Relaxed crystal structures

BSe (R3m), relaxed in rev-vdW-DF2:
{"group": "R3m", "cell": {"a": 3.25, "c": 21.401}, "sites": [["B", "3a", 0, 0, 0], ["B", "3a", 0, 0, 0.0797], ["Se", "3a", 0, 0, 0.2889], ["Se", "3a", 0, 0, 0.4574]]}

BS (P-3c1), relaxed in rev-vdW-DF2:
{"group": "P-3c1", "cell": {"a": 8.079, "c": 14.028}, "sites": [["B", "4c", 0, 0, 0.0604], ["B", "12g", 0.1427, 0.4288, 0.0604], ["B", "12g", 0.4289, 0.2861, 0.0606], ["S", "4d", "1/3", "2/3", 0.1208], ["S", "12g", 0.476, 0.0954, 0.1209], ["S", "12g", 0.7615, 0.9517, 0.1203]]}

AlS (P-62c), relaxed in rev-vdW-DF2:
{"group": "P-62c", "cell": {"a": 9.441, "c": 16.281}, "sites": [["Al", "4e", 0, 0, 0.1709], ["Al", "12i", 0.1424, 0.4308, 0.1704], ["Al", "12i", 0.4295, 0.2863, 0.1704], ["S", "4f", "1/3", "2/3", 0.1032], ["S", "12i", 0.4764, 0.096, 0.1039], ["S", "12i", 0.7606, 0.9506, 0.1061]]}

BO (R-3m), relaxed in rev-vdW-DF2:
{"group": "R-3m", "cell": {"a": 7.803, "c": 8.707}, "sites": [["B", "18h", 0.4368, 0.5632, -0.0046], ["O", "18h", 0.2313, 0.7687, -0.0051]]}

BS (C2/m), relaxed in rev-vdW-DF2:
{"group": "C2/m", "cell": {"a": 14.223, "b": 3.051, "c": 8.306, "beta": 110.61}, "sites": [["B", "4i", 0.0578, 0, 0.0795], ["B", "4i", 0.2738, 0, 0.6944], ["B", "4i", 0.3604, 0, 0.596], ["S", "4i", 0.0502, 0, 0.3145], ["S", "4i", 0.3165, 0, 0.3479], ["S", "4i", 0.3601, 0, 0.9354]]}

BS (C2/m), relaxed in rev-vdW-DF2:
{"group": "C2/m", "cell": {"a": 17.659, "b": 3.048, "c": 7.476, "beta": 123.03}, "sites": [["B", "4i", 0.0386, 0, 0.9647], ["B", "4i", 0.3528, 0, 0.1455], ["B", "4i", 0.2929, 0, 0.8743], ["S", "4i", 0.1661, 0, 0.2156], ["S", "4i", 0.1625, 0, 0.7155], ["S", "4i", 0.4759, 0, 0.2139]]}
